Relaxed structures from a DFT study of Ir(C2H4)2Cp adsorbed on Ir(211)

They can include metastable forms and reference structures, such as a clean host or a free molecule. Learned potentials proposed many of the starting structures, and made any amorphous part.

A slab (C9H13Ir121), relaxed in rev-vdW-DF2 with the first 60 atoms held:
143
Lattice="13.643 0 0 -2.7286 13.3674 0 0 0 27.5" pbc="T T F"
Ir 6.822 0 6
Ir -0.273 1.337 6
Ir 6.276 2.674 6
Ir -0.819 4.01 6
Ir 5.73 5.347 6
Ir -1.364 6.684 6
Ir 5.184 8.02 6
Ir -1.91 9.357 6
Ir 4.639 10.694 6
Ir -2.456 12.031 6
Ir 2.183 0.446 6.788
Ir 8.732 1.782 6.788
Ir 1.637 3.119 6.788
Ir 8.186 4.456 6.788
Ir 1.091 5.792 6.788
Ir 7.64 7.129 6.788
Ir 0.546 8.466 6.788
Ir 7.094 9.803 6.788
Ir 0 11.139 6.788
Ir 6.549 12.476 6.788
Ir 11.187 0.891 7.575
Ir 4.093 2.228 7.575
Ir 10.642 3.565 7.575
Ir 3.547 4.901 7.575
Ir 10.096 6.238 7.575
Ir 3.002 7.575 7.575
Ir 9.55 8.912 7.575
Ir 2.456 10.248 7.575
Ir 9.004 11.585 7.575
Ir 1.91 12.922 7.575
Ir 0 0 8.363
Ir 6.549 1.337 8.363
Ir -0.546 2.674 8.363
Ir 6.003 4.01 8.363
Ir -1.091 5.347 8.363
Ir 5.457 6.684 8.363
Ir -1.637 8.02 8.363
Ir 4.912 9.357 8.363
Ir -2.183 10.694 8.363
Ir 4.366 12.031 8.363
Ir 9.004 0.446 9.151
Ir 1.91 1.782 9.151
Ir 8.459 3.119 9.151
Ir 1.364 4.456 9.151
Ir 7.913 5.792 9.151
Ir 0.819 7.129 9.151
Ir 7.367 8.466 9.151
Ir 0.273 9.803 9.151
Ir 6.822 11.139 9.151
Ir -0.273 12.476 9.151
Ir 4.366 0.891 9.938
Ir 10.914 2.228 9.938
Ir 3.82 3.565 9.938
Ir 10.369 4.901 9.938
Ir 3.274 6.238 9.938
Ir 9.823 7.575 9.938
Ir 2.729 8.912 9.938
Ir 9.277 10.248 9.938
Ir 2.183 11.585 9.938
Ir 8.732 12.922 9.938
Ir 6.8 -0.001 10.71
Ir 13.345 1.33 10.727
Ir 6.247 2.668 10.718
Ir 12.801 4.004 10.723
Ir 5.703 5.344 10.716
Ir 12.255 6.679 10.722
Ir 5.159 8.013 10.717
Ir 11.708 9.354 10.721
Ir 4.615 10.683 10.711
Ir 11.175 12.027 10.718
Ir 2.159 0.433 11.462
Ir 8.703 1.77 11.476
Ir 1.603 3.106 11.461
Ir 8.152 4.444 11.456
Ir 1.056 5.785 11.459
Ir 7.606 7.124 11.451
Ir 0.517 8.467 11.465
Ir 7.052 9.81 11.476
Ir -0.025 11.129 11.46
Ir 6.54 12.481 11.47
Ir 11.185 0.874 12.29
Ir 4.1 2.218 12.284
Ir 10.648 3.547 12.262
Ir 3.55 4.902 12.263
Ir 10.104 6.227 12.255
Ir 3.01 7.592 12.28
Ir 9.552 8.923 12.257
Ir 2.461 10.255 12.295
Ir 9.024 11.612 12.273
Ir 1.909 12.914 12.269
Ir 4.358 12.05 13.001
Ir 13.634 0.008 13.139
Ir 6.529 1.348 13.093
Ir 13.082 2.665 13.136
Ir 5.993 4.019 13.139
Ir 12.544 5.34 13.147
Ir 5.454 6.692 13.135
Ir 11.998 8.018 13.141
Ir -2.182 10.702 13.148
Ir 4.901 9.373 13.191
Ir 1.897 1.779 13.796
Ir 8.433 3.143 13.77
Ir 1.332 4.44 13.779
Ir 7.888 5.792 13.779
Ir 0.794 7.121 13.788
Ir 7.349 8.433 13.784
Ir 0.249 9.772 13.789
Ir 6.824 11.093 13.792
Ir -0.309 12.483 13.771
Ir 8.929 0.472 13.908
Ir 3.713 3.562 14.508
Ir 10.271 4.901 14.498
Ir 3.17 6.18 14.494
Ir 9.732 7.546 14.493
Ir 9.197 10.176 14.49
Ir 4.28 0.85 14.56
Ir 10.824 2.215 14.564
Ir 2.639 8.85 14.566
Ir 8.621 12.834 14.604
Ir 2.067 11.57 14.674
Ir 4.757 11.462 15.447
H 1.158 11.072 15.891
C 8.828 0.717 16.057
H 6.238 1.158 16.194
C 5.435 0.416 16.299
H 7.942 1.297 16.322
C 3.119 12.357 16.347
C 10.135 1.403 16.392
C 3.456 8.872 16.515
H 5.591 9.199 16.458
C 11.092 0.293 16.628
C 7.666 12.4 16.551
C 6.163 12.653 16.558
C 4.659 9.752 16.66
H 3.688 7.825 16.782
H 8.066 11.491 17.004
H 12.051 0.441 17.126
H 4.767 0.693 17.133
H 10.105 2.231 17.118
H 2.593 9.213 17.111
H 2.844 11.86 17.293
H 5.79 12.561 17.601
H 4.71 10.218 17.664

A slab (C9H13Ir121), relaxed in rev-vdW-DF2 with the first 60 atoms held:
143
Lattice="13.643 0 0 -2.7286 13.3674 0 0 0 27.5" pbc="T T F"
Ir 6.822 0 6
Ir -0.273 1.337 6
Ir 6.276 2.674 6
Ir -0.819 4.01 6
Ir 5.73 5.347 6
Ir -1.364 6.684 6
Ir 5.184 8.02 6
Ir -1.91 9.357 6
Ir 4.639 10.694 6
Ir -2.456 12.031 6
Ir 2.183 0.446 6.788
Ir 8.732 1.782 6.788
Ir 1.637 3.119 6.788
Ir 8.186 4.456 6.788
Ir 1.091 5.792 6.788
Ir 7.64 7.129 6.788
Ir 0.546 8.466 6.788
Ir 7.094 9.803 6.788
Ir 0 11.139 6.788
Ir 6.549 12.476 6.788
Ir 11.187 0.891 7.575
Ir 4.093 2.228 7.575
Ir 10.642 3.565 7.575
Ir 3.547 4.901 7.575
Ir 10.096 6.238 7.575
Ir 3.002 7.575 7.575
Ir 9.55 8.912 7.575
Ir 2.456 10.248 7.575
Ir 9.004 11.585 7.575
Ir 1.91 12.922 7.575
Ir 0 0 8.363
Ir 6.549 1.337 8.363
Ir -0.546 2.674 8.363
Ir 6.003 4.01 8.363
Ir -1.091 5.347 8.363
Ir 5.457 6.684 8.363
Ir -1.637 8.02 8.363
Ir 4.912 9.357 8.363
Ir -2.183 10.694 8.363
Ir 4.366 12.031 8.363
Ir 9.004 0.446 9.151
Ir 1.91 1.782 9.151
Ir 8.459 3.119 9.151
Ir 1.364 4.456 9.151
Ir 7.913 5.792 9.151
Ir 0.819 7.129 9.151
Ir 7.367 8.466 9.151
Ir 0.273 9.803 9.151
Ir 6.822 11.139 9.151
Ir -0.273 12.476 9.151
Ir 4.366 0.891 9.938
Ir 10.914 2.228 9.938
Ir 3.82 3.565 9.938
Ir 10.369 4.901 9.938
Ir 3.274 6.238 9.938
Ir 9.823 7.575 9.938
Ir 2.729 8.912 9.938
Ir 9.277 10.248 9.938
Ir 2.183 11.585 9.938
Ir 8.732 12.922 9.938
Ir 13.344 1.334 10.717
Ir 6.251 2.67 10.721
Ir 12.793 4.007 10.72
Ir 5.707 5.342 10.719
Ir 12.25 6.677 10.718
Ir 5.163 8.017 10.717
Ir 11.705 9.35 10.72
Ir 4.615 10.691 10.722
Ir 11.162 12.026 10.721
Ir 4.069 13.364 10.719
Ir 2.143 0.438 11.459
Ir 8.701 1.772 11.452
Ir 1.599 3.111 11.457
Ir 8.155 4.449 11.453
Ir 1.053 5.786 11.456
Ir 7.61 7.129 11.455
Ir 0.508 8.458 11.456
Ir 7.06 9.809 11.478
Ir -0.037 11.132 11.458
Ir 6.519 12.461 11.473
Ir 11.19 0.873 12.268
Ir 4.094 2.231 12.259
Ir 10.649 3.536 12.29
Ir 3.554 4.904 12.261
Ir 10.101 6.235 12.271
Ir 3.007 7.576 12.259
Ir 9.552 8.936 12.281
Ir 2.46 10.25 12.259
Ir 9.021 11.586 12.294
Ir 1.911 12.923 12.259
Ir 13.634 0.003 13.136
Ir -0.54 2.675 13.121
Ir 5.996 4.009 13.145
Ir 12.548 5.346 13.141
Ir 5.448 6.684 13.146
Ir 12.005 8.018 13.139
Ir 4.901 9.354 13.126
Ir 11.455 10.691 13.121
Ir 4.35 12.034 13.139
Ir 6.534 1.341 13.153
Ir 8.942 0.46 13.768
Ir 1.895 1.777 13.785
Ir 8.422 3.116 13.774
Ir 1.348 4.452 13.782
Ir 7.883 5.786 13.78
Ir 0.798 7.126 13.781
Ir 7.348 8.437 13.77
Ir 0.255 9.8 13.784
Ir 6.789 11.15 13.822
Ir -0.293 12.475 13.784
Ir 4.265 0.87 14.505
Ir 10.837 2.249 14.539
Ir 3.718 3.545 14.504
Ir 10.255 4.883 14.502
Ir 3.172 6.22 14.503
Ir 9.727 7.527 14.495
Ir 2.626 8.892 14.502
Ir 2.079 11.565 14.503
Ir 9.206 10.205 14.599
Ir 8.633 12.94 14.573
H 4.739 10.59 15.866
H 11.414 10.26 16.064
C 11.64 0.832 16.225
H 11.304 1.983 16.306
H 6.456 8.544 16.321
H 12.718 0.896 16.435
C 10.37 10.103 16.376
C 5.505 10.557 16.639
Ir 7.753 11.365 16.552
H 10.265 9.101 16.823
C 6.398 9.466 16.901
H 10.313 12.138 17.067
C 10.814 0.061 17.205
C 9.782 11.189 17.208
H 9.813 0.494 17.305
C 5.765 11.566 17.612
H 5.244 12.518 17.681
C 7.176 9.779 18.053
H 8.57 13.339 18.189
H 9.719 10.964 18.285
H 7.93 9.138 18.504
C 6.785 11.082 18.511
H 7.162 11.594 19.392

A slab (C9H13Ir121), relaxed in rev-vdW-DF2 with the first 60 atoms held:
143
Lattice="13.643 0 0 -2.7286 13.3674 0 0 0 27.5" pbc="T T F"
Ir 6.822 0 6
Ir -0.273 1.337 6
Ir 6.276 2.674 6
Ir -0.819 4.01 6
Ir 5.73 5.347 6
Ir -1.364 6.684 6
Ir 5.184 8.02 6
Ir -1.91 9.357 6
Ir 4.639 10.694 6
Ir -2.456 12.031 6
Ir 2.183 0.446 6.788
Ir 8.732 1.782 6.788
Ir 1.637 3.119 6.788
Ir 8.186 4.456 6.788
Ir 1.091 5.792 6.788
Ir 7.64 7.129 6.788
Ir 0.546 8.466 6.788
Ir 7.094 9.803 6.788
Ir 0 11.139 6.788
Ir 6.549 12.476 6.788
Ir 11.187 0.891 7.575
Ir 4.093 2.228 7.575
Ir 10.642 3.565 7.575
Ir 3.547 4.901 7.575
Ir 10.096 6.238 7.575
Ir 3.002 7.575 7.575
Ir 9.55 8.912 7.575
Ir 2.456 10.248 7.575
Ir 9.004 11.585 7.575
Ir 1.91 12.922 7.575
Ir 0 0 8.363
Ir 6.549 1.337 8.363
Ir -0.546 2.674 8.363
Ir 6.003 4.01 8.363
Ir -1.091 5.347 8.363
Ir 5.457 6.684 8.363
Ir -1.637 8.02 8.363
Ir 4.912 9.357 8.363
Ir -2.183 10.694 8.363
Ir 4.366 12.031 8.363
Ir 9.004 0.446 9.151
Ir 1.91 1.782 9.151
Ir 8.459 3.119 9.151
Ir 1.364 4.456 9.151
Ir 7.913 5.792 9.151
Ir 0.819 7.129 9.151
Ir 7.367 8.466 9.151
Ir 0.273 9.803 9.151
Ir 6.822 11.139 9.151
Ir -0.273 12.476 9.151
Ir 4.366 0.891 9.938
Ir 10.914 2.228 9.938
Ir 3.82 3.565 9.938
Ir 10.369 4.901 9.938
Ir 3.274 6.238 9.938
Ir 9.823 7.575 9.938
Ir 2.729 8.912 9.938
Ir 9.277 10.248 9.938
Ir 2.183 11.585 9.938
Ir 8.732 12.922 9.938
Ir 13.342 1.329 10.71
Ir 6.253 2.669 10.718
Ir 12.8 4.006 10.704
Ir 5.704 5.344 10.72
Ir 12.255 6.687 10.724
Ir 5.165 8.016 10.719
Ir 11.707 9.35 10.729
Ir 4.617 10.687 10.72
Ir 11.159 12.023 10.716
Ir 4.069 13.362 10.719
Ir 2.144 0.435 11.45
Ir 8.702 1.782 11.457
Ir 1.597 3.111 11.455
Ir 8.156 4.453 11.457
Ir 1.052 5.794 11.477
Ir 7.613 7.122 11.457
Ir 0.519 8.445 11.486
Ir 7.061 9.798 11.455
Ir -0.034 11.13 11.451
Ir 6.515 12.475 11.459
Ir 4.097 2.225 12.25
Ir 11.189 0.92 12.281
Ir 10.642 3.591 12.279
Ir 3.545 4.907 12.253
Ir 10.089 6.251 12.288
Ir 2.987 7.568 12.26
Ir 9.557 8.892 12.289
Ir 2.466 10.239 12.268
Ir 9.006 11.584 12.264
Ir 1.916 12.925 12.259
Ir 13.638 -0.001 13.139
Ir 6.54 1.328 13.144
Ir 13.097 2.669 13.078
Ir 5.998 4.005 13.134
Ir 12.542 5.34 13.099
Ir 11.455 10.698 13.136
Ir 4.356 12.03 13.134
Ir 5.45 6.691 13.154
Ir 11.998 8.03 13.155
Ir 4.889 9.356 13.164
Ir 8.991 0.46 13.79
Ir 1.892 1.778 13.776
Ir 8.432 3.094 13.777
Ir 1.378 4.441 13.776
Ir 7.864 5.775 13.759
Ir 7.322 8.481 13.768
Ir 0.249 9.845 13.763
Ir 6.785 11.147 13.779
Ir -0.298 12.48 13.78
Ir 0.748 7.138 14.013
Ir 4.265 0.873 14.5
Ir 3.738 3.529 14.499
Ir 3.231 6.178 14.497
Ir 2.671 8.905 14.522
Ir 9.155 10.271 14.494
Ir 2.085 11.591 14.503
Ir 8.626 12.896 14.499
Ir 10.872 2.27 14.555
Ir 10.214 4.899 14.612
Ir 9.711 7.592 14.603
Ir 12.386 6.103 15.584
H 0.206 3.896 15.684
C 0.829 7.809 16.055
C 11.984 2.941 16.226
H 0.18 8.676 16.244
C -0.706 4.125 16.28
H 1.911 8.159 16.29
H 12.583 2.036 16.454
C 9.035 6.783 16.501
H 7.956 6.894 16.619
C 9.716 5.461 16.661
C 9.993 7.835 16.737
H 1.174 5.805 16.813
C 0.426 6.609 16.833
H 11.197 3.021 17
H 9.135 4.637 17.092
H 9.73 8.839 17.072
C 11.254 7.206 17.171
H -0.366 4.252 17.322
C 11.05 5.79 17.261
H 11.961 7.768 17.781
H 0.097 6.804 17.867
H 11.505 5.159 18.024
